Relaxed structures from a DFT study of an O vacancy near the interface of amorphous Al2O3 on amorphous InGaZn4O7

They can include metastable forms and reference structures, such as a clean host or a free molecule. Learned potentials proposed many of the starting structures, and made any amorphous part.

A periodic cell (Al104Ga22In22O309Zn88), relaxed in HSE06:
545
Lattice="11 11 0 -11 11 0 0 0 25.5228" pbc="T T T"
O 2.199 11.29 0.024
Zn 3.56 15.395 0.016
Zn 0.564 12.308 0.141
Al 3.634 12.325 0.059
O -2.378 7.766 0.175
O 5.507 14.878 0.157
O -2.467 18.673 0.186
Al -0.288 4.632 0.346
Al -0.28 15.545 0.272
Zn 0.951 1.53 0.448
Zn 5.125 8.64 0.446
Zn -5.95 8.693 0.352
In -3.477 16.761 0.425
Zn 2.195 18.031 0.408
Zn -0.377 7.907 0.464
O -3.938 9.765 0.514
Ga -4.344 11.528 0.461
Ga 6.66 11.468 0.536
Zn -0.492 18.822 0.489
O 7.017 9.688 0.621
In -3.409 5.847 0.653
O -7.848 8.966 0.729
O 3.261 8.814 0.761
Zn 3.724 3.722 0.881
O -8.083 12.635 1.228
O 3.018 5.521 1.439
O 6.038 7.086 1.394
O -5.023 7.276 1.358
Zn -2.396 13.335 1.364
Zn 8.677 13.275 1.402
O 3.017 16.641 1.388
O 3.98 12.867 1.701
O -0.573 12.563 1.763
O -0.483 1.614 1.858
O -3.172 15.148 1.926
O -3.209 3.932 2.038
O -4.045 12.372 2.039
O -0.043 15.436 2.025
O -0.179 4.57 2.136
In -3.259 8.493 2.079
O 6.885 12.34 2.127
O 0.906 18.577 2.081
O 0.778 7.68 2.163
In 7.753 8.362 2.158
Zn -6.518 6.547 2.348
In 5.749 14.196 2.25
Zn 4.453 6.494 2.43
In -5.181 14.368 2.421
Zn 1.35 5.827 2.475
O -2.559 6.56 2.541
Zn 2.369 8.876 2.517
Zn -8.654 8.93 2.595
Zn 1.385 16.667 2.564
O -2.122 17.694 2.721
Zn -0.323 10.92 2.75
Zn 10.687 10.938 2.812
O -1.484 20.41 2.934
O -1.479 9.365 2.974
O 1.671 10.683 3.014
Ga 3.051 11.97 3.035
Ga -8.088 12.063 2.964
O -9.351 10.68 3.119
Zn 0.319 13.807 3.129
Zn 0.314 2.906 3.187
O 4.907 15.903 3.28
Zn -0.518 18.695 3.544
In -2.107 4.847 3.615
O 4.762 5.011 3.615
Zn -0.47 7.778 3.648
O 3.774 7.95 3.613
O -7.178 7.97 3.59
O 6.926 9.521 3.646
O -4.042 9.643 3.617
O -6.538 11.543 3.732
In -2.123 15.865 3.701
O 2.164 2.587 3.787
O 2.174 13.45 3.789
O 4.382 11.029 3.859
Zn 6.284 11.63 3.855
Zn -4.521 11.765 3.852
O -4.587 13.714 4.294
Zn -5.618 8.873 4.438
O 5.512 13.563 4.359
O 1.997 16.466 4.436
O 1.814 5.602 4.454
Zn 5.259 8.943 4.499
Ga -2.339 10.009 4.611
Ga 8.618 10.002 4.584
O -0.789 14.465 4.634
In 3.477 14.859 4.592
O -0.835 3.456 4.708
In 3.227 4.058 4.785
Zn -5.227 5.729 4.83
O -0.71 11.201 4.753
O 10.24 11.175 4.804
O 0.931 19.376 4.838
O -1.122 6.375 4.989
O 0.908 8.467 4.97
Zn 1.082 10.418 5.038
Zn 5.683 5.784 5.086
Zn 2.588 7.4 5.087
Zn 2.63 18.335 5.051
Zn -10.012 10.324 5.197
O -0.986 17.314 5.162
O -3.43 5.013 5.304
O 7.622 11.404 5.349
O -3.274 11.37 5.45
O -3.412 16.161 5.367
O -4.634 7.391 5.558
Zn -6.769 11.521 5.63
O 6.324 7.448 5.7
Zn 4.231 11.518 5.733
In 0.416 15.84 5.742
In 0.274 4.919 5.755
O -2.065 8.671 5.846
O -2.064 19.65 5.791
Ga -2.857 6.883 5.913
Zn -1.597 12.481 6.004
Zn 9.391 12.528 5.952
Ga -2.878 17.924 5.977
O -5.973 9.778 6.106
O 4.636 15.663 6.071
O 5.001 9.774 6.242
O 2.379 11.221 6.22
O -8.602 11.259 6.176
In 6.437 14.235 6.185
In -4.461 14.27 6.249
O -6.381 15.5 6.217
O 1.751 3.649 6.639
In -0.233 18.913 6.586
In -0.252 8.044 6.692
O 1.793 14.578 6.701
O -7.741 7.75 6.836
O 3.251 7.711 6.868
Zn -4.433 10.816 6.9
Zn 6.589 10.81 6.915
O -5.637 12.486 6.946
Zn 1.503 1.693 7.001
O 5.351 12.482 7.033
Zn 1.51 12.662 7.059
Zn -5.687 8.184 7.235
O 8.168 13.444 7.151
O -2.749 13.475 7.222
Zn 5.325 8.184 7.331
O 0.515 6.204 7.436
Zn -8.222 9.625 7.404
Zn 2.797 9.597 7.444
O 0.608 17.16 7.469
O 0.748 20.48 7.455
O -0.3 1.486 7.597
O -0.291 12.44 7.639
O -2.295 6.918 7.747
O 0.819 9.375 7.75
O -2.25 17.956 7.793
Zn 4.679 16.136 7.957
Zn 4.699 5.088 8.074
O 6.244 15.054 8.193
Zn 2.353 17.81 8.24
Zn 2.304 6.833 8.27
O -4.696 15.063 8.256
O -4.317 9.618 8.417
Ga 1.95 3.86 8.506
O -5.41 6.775 8.527
O 6.732 9.643 8.454
Zn -6.748 12.22 8.518
Ga 1.973 14.846 8.546
Zn -1.305 2.866 8.551
O 5.593 6.753 8.596
Zn 4.231 12.189 8.599
Zn -1.248 13.877 8.597
Zn 0.044 21.832 8.624
Zn 0.06 10.837 8.711
Zn -3.701 5.643 8.825
O -8.44 13.148 8.848
Zn -3.95 13.388 8.85
Zn 6.983 13.38 8.809
O -7.163 10.336 8.895
O 2.561 13.131 8.934
Zn -3.666 16.666 8.89
Zn -0.772 5.738 8.977
O 3.838 10.308 8.957
Zn -0.732 16.749 8.967
O 3.083 5.133 9.133
In -2.722 8.541 9.128
O 3.13 16.123 9.133
In 8.316 8.547 9.17
O -2.225 4.475 9.344
O 0.382 4.011 9.413
O -2.185 15.498 9.391
O 0.405 15.004 9.453
O -1.525 10.131 9.708
O 9.516 10.145 9.7
O 2.429 7.693 9.941
O -5.311 12.425 9.908
O 5.688 12.409 9.948
O 2.394 18.739 9.873
Zn -5.318 10.271 10.086
Zn 5.689 10.252 10.119
O 8.558 13.048 10.084
O -2.405 13.061 10.126
O -9.819 10.977 10.235
O -0.523 7.112 10.306
O 1.165 10.98 10.331
O -0.515 18.127 10.306
O -3.467 7.11 10.416
Zn -5.482 7.29 10.388
Zn 5.527 7.29 10.444
O -3.456 18.123 10.459
In -8.146 9.631 10.664
In 2.841 9.614 10.712
Ga -2.434 11.382 10.845
Ga 8.575 11.381 10.833
In -8.842 12.705 10.94
In 2.153 12.701 11.014
Ga -2.58 3.681 11.107
Ga 1.109 7.254 11.102
Ga -2.558 14.702 11.14
Ga 1.125 18.27 11.081
Zn 3.467 5.114 11.232
O -6.238 8.861 11.234
Zn 3.485 16.11 11.226
O 4.766 8.86 11.283
Zn 0.402 4.393 11.38
Zn -0.234 9.956 11.425
O -3.839 10.403 11.364
O 7.196 10.372 11.367
Ga -5.59 13.483 11.381
Ga 5.411 13.463 11.414
O -4.38 14.896 11.384
O 6.605 14.887 11.366
Zn 0.414 15.416 11.411
Zn -0.195 20.985 11.395
O -7.292 14.185 11.47
O 3.719 14.19 11.559
Zn -2.014 6.964 11.721
Zn -1.988 17.958 11.742
O -1.403 4.926 11.842
O -7.508 11.33 11.796
O 3.497 11.322 11.834
O -6.049 6.157 11.942
O -1.386 15.952 11.887
O 4.944 6.132 11.973
O 1.215 19.83 12.045
O 0.742 2.647 12.143
O 1.705 5.747 12.077
O 1.193 8.81 12.069
O 1.728 16.777 12.075
O -1.226 11.411 12.21
O 9.804 11.428 12.177
O 0.729 13.667 12.178
O -1.601 8.655 12.66
O -1.587 19.647 12.676
Zn -4.53 5.304 12.77
Zn -4.524 16.303 12.805
O -2.536 2.631 12.899
O -2.521 13.65 12.914
Zn 4.723 7.84 12.999
Zn -6.267 7.867 12.97
Zn -3.26 9.593 13.019
Zn 7.747 9.567 13.032
Ga -0.803 1.98 13.122
O -5.366 12.641 13.121
O 5.64 12.615 13.149
Ga -0.803 12.969 13.132
Al -6.876 11.538 13.397
Al 4.117 11.532 13.438
O -3.002 6.237 13.605
Zn 0.013 8.582 13.711
O -2.998 17.229 13.655
Zn 0.038 19.575 13.69
Zn -1.332 5.288 13.789
Zn -1.324 16.292 13.834
O 2.997 7.528 13.886
O 3.023 18.545 13.896
Al 2.006 6.056 14.019
Zn 4.301 14.262 14.047
Al 2.026 17.083 14.045
Zn 1.58 2.684 14.124
O -4.657 8.334 14.104
O 6.326 8.296 14.134
Ga -3.878 13.414 14.117
Ga 7.117 13.419 14.12
Zn -6.674 14.241 14.084
O 2.747 4.42 14.227
O 0.225 6.669 14.228
Zn 1.564 13.704 14.172
O -6.763 9.998 14.326
O -7.803 12.656 14.28
O 3.188 12.668 14.299
O 6.182 15.064 14.327
O 2.729 15.44 14.255
O 0.247 17.676 14.274
O 0.191 1.26 14.434
O -0.438 3.745 14.373
O 4.218 9.982 14.355
O 0.2 12.256 14.438
O -0.441 14.749 14.423
O -4.806 15.056 14.361
O 7.213 10.592 14.631
O -3.791 10.652 14.606
O 1.245 20.635 14.826
Al -8.136 8.944 14.942
Al 2.847 8.912 14.95
O 1.236 9.632 14.862
Al -3.431 7.318 14.959
Al -3.434 18.309 15.003
Al 5.778 9.736 15.266
Al -5.208 9.77 15.253
Al -10.632 10.995 15.549
Al 0.37 11.011 15.574
O -1.96 7.828 15.822
O -3.203 12.891 15.777
O 7.785 12.855 15.772
O -1.993 18.843 15.897
O 4.369 5.682 15.996
O 1.825 5.986 15.973
Al 0.195 6.694 16.045
O -1.287 10.425 15.958
O 9.723 10.424 15.979
Al -2.873 11.185 15.978
Al 8.122 11.15 15.995
Al 5.897 15.771 16.04
O 4.363 16.698 16.01
O 1.864 17.029 16.027
Al -0.225 3.769 16.09
Al 2.969 4.421 16.125
Al -0.233 14.781 16.136
Al -5.102 15.744 16.075
Al 0.227 17.709 16.095
O 1.504 3.233 16.248
O -4.159 6.367 16.23
O -6.413 14.226 16.176
O 4.599 14.242 16.154
Al 2.989 15.431 16.153
O 1.503 14.271 16.286
O -4.121 17.329 16.286
O -0.902 5.412 16.566
O 3.174 8.381 16.587
O -7.808 8.467 16.594
O 5.336 11.143 16.568
O -5.671 11.161 16.563
O -0.892 16.432 16.613
O -4.625 8.907 16.694
O 6.298 8.853 16.716
O -3.61 4.143 16.944
Al -1.27 8.956 16.945
O -3.626 15.124 17.023
Al -1.261 19.97 16.992
O 0.324 8.171 17.056
O -10.06 11.49 17.053
O 0.894 11.558 17.078
Al -6.177 12.765 17.134
Al 4.854 12.774 17.095
O 0.344 19.206 17.078
O -1.145 2.861 17.208
O -1.152 13.871 17.257
Al 3.508 6.486 17.371
Al 3.496 17.499 17.393
Al 1.623 1.964 17.51
Al -2.48 5.379 17.494
Al 1.628 13.005 17.545
Al -3.048 13.506 17.548
Al 7.977 13.54 17.499
Al -2.49 16.379 17.512
O 7.743 10.919 17.733
O -3.268 11.043 17.724
Al 6.416 7.438 17.815
Al -4.574 7.464 17.786
Al 1.908 8.626 17.831
Al 1.937 19.699 17.832
O 3.062 4.724 17.898
O 3.301 12.527 17.93
O 3.102 15.726 17.932
Al 6.075 10.209 17.985
Al -4.918 10.25 17.979
O -7.723 12.501 17.971
O -4.86 13.33 18.246
O 6.189 13.309 18.19
O 5.033 6.508 18.425
O -5.985 6.586 18.43
O -3.223 6.593 18.558
O 2.417 7.163 18.596
O -1.541 9.42 18.638
O -3.233 17.58 18.622
O 2.405 18.218 18.607
O -1.504 20.375 18.71
O 2.235 10.027 18.797
O 1.079 2.918 18.89
O -8.811 10.043 18.911
O 1.103 13.935 18.946
O -1.857 4.55 19.038
O 8.804 12.857 19.039
Al -0.813 3.064 19.06
O -4.976 8.822 19.069
O 5.993 8.781 19.1
O -2.206 12.891 19.106
Al -0.804 14.063 19.094
O -1.847 15.563 19.092
Al -2.058 11.126 19.224
Al 8.943 11.101 19.244
Al 3.341 11.324 19.227
O -5.924 11.113 19.337
O 5.093 11.09 19.338
Al -7.689 11.34 19.327
Al 2.459 4.162 19.414
Al 2.567 15.18 19.485
Al 5.768 14.073 19.7
Al -5.352 14.055 19.75
O -4.534 4.672 20.024
O 0.732 8.4 20.041
Al -0.995 8.476 20.01
O 1.177 16.291 20.027
O 1.132 5.245 20.071
Al -2.804 5.601 20.122
Al -5.785 5.919 20.053
Al 5.16 5.934 20.076
O -7.136 14.106 20.062
O 3.976 14.068 20.083
Al -2.809 16.615 20.129
Al -0.989 19.439 20.1
O -0.302 11.23 20.229
O -4.588 15.649 20.212
O 0.733 19.397 20.238
Al 2.022 6.937 20.294
O 10.662 11.234 20.298
Al 2.051 17.958 20.316
O -1.635 6.958 20.429
Al 1.201 10.114 20.378
Al -5.923 8.614 20.542
Al -9.829 10.146 20.502
O -3.248 10.804 20.534
O 3.531 5.649 20.597
Al 5.037 8.64 20.579
O 7.761 10.804 20.563
O 3.606 16.524 20.614
O -1.635 17.902 20.568
O 2.46 11.395 20.761
O -0.506 3.038 20.887
O -7.637 8.263 20.936
O 3.304 8.38 20.933
Al -4.899 11.331 20.875
Al 6.111 11.321 20.868
O -8.538 11.395 20.903
O -0.473 14.023 20.949
O 5.939 13.049 21.13
O -5.104 7.133 21.168
O 5.836 7.13 21.225
O -5.233 13.033 21.181
Al 0.596 4.291 21.422
Al 0.629 15.334 21.353
O -1.473 9.153 21.587
O -5.692 9.956 21.64
Al -0.232 12.397 21.627
O -1.564 20.131 21.644
Al -0.29 1.463 21.659
O 5.337 9.951 21.688
Al 4.298 13.601 21.821
Al -6.933 13.688 21.861
O 2.295 3.769 22.038
O -2.612 5.53 21.998
O 2.212 14.708 21.994
O 1.786 6.722 22.077
Al -1.96 7.284 22.144
O -2.839 16.465 22.058
O 1.885 17.601 22.109
Al -2.575 10.434 22.185
Al 8.411 10.494 22.233
Al -1.993 18.349 22.24
O 1.003 9.976 22.308
O 0.879 21.104 22.449
Al 3.308 5.406 22.455
Al 2.379 11.276 22.546
O -1.724 12.053 22.482
O 9.224 12.118 22.534
O -6.18 15.211 22.505
Al 3.314 16.286 22.482
Al -7.941 7.997 22.711
Al 2.883 8.143 22.69
O 3.988 12.122 22.738
Al -4.465 15.574 22.725
O 1.013 1.797 22.843
Al -8.791 11.379 22.752
O 4.736 15.037 22.809
O -0.184 15.883 22.828
O -0.196 4.779 22.943
O -4.152 11.279 22.942
O 1.097 12.556 22.889
O -3.339 7.918 22.988
O 6.845 11.313 23.006
O -7.153 12.23 22.95
O -6.731 6.748 23.135
Al -4.977 7.169 23.068
Al 5.892 7.293 23.137
O 7.604 7.859 23.097
O -3.251 14.312 23.078
O 4.145 6.92 23.158
O -0.581 7.49 23.248
Al -1.864 15.481 23.238
Al -2.041 4.58 23.335
O -0.56 18.483 23.275
Al -0.355 9.292 23.363
O -7.646 9.705 23.399
Al -5.89 10.416 23.378
Al 5.077 10.572 23.4
O 7.57 14.362 23.41
O 3.265 9.859 23.485
Al -3.078 12.614 23.462
Al -0.394 20.29 23.465
Al 0.782 6.377 23.603
Al 7.905 12.646 23.573
Al 0.862 17.353 23.619
Al 1.696 14.206 23.726
Al 1.717 3.416 23.812
O -2.008 9.927 23.852
O 8.95 9.912 23.908
O 2.239 5.206 23.966
Al 6.055 15.192 24.007
O 2.283 16.029 24.035
O -5.202 8.806 24.085
O 5.76 8.877 24.135
O -4.587 16.744 24.067
O -4.408 5.844 24.201
O 1.936 7.873 24.216
O 1.986 18.802 24.176
Al -3.248 8.864 24.546
Al 7.693 8.871 24.6
O -8.933 11.335 24.732
O -7.759 13.99 24.668
O 3.025 13.7 24.764
Al -8.888 9.517 24.856
Al 2.149 9.525 25.037
Al -7.444 12.313 25.008
O 0.364 14.124 24.963
O -1.886 15.7 24.994
O -1.894 4.733 25.111
O 0.321 9.562 25.056
O -5.957 11.344 25.063
O 5.071 11.407 25.093
O 0.314 20.407 25.14
O 0.569 3.262 25.191
O -3.046 12.577 25.181
O 8.02 12.44 25.29
O 0.387 6.17 25.404
Zn 2.622 6.521 25.421
O 0.358 17.119 25.37
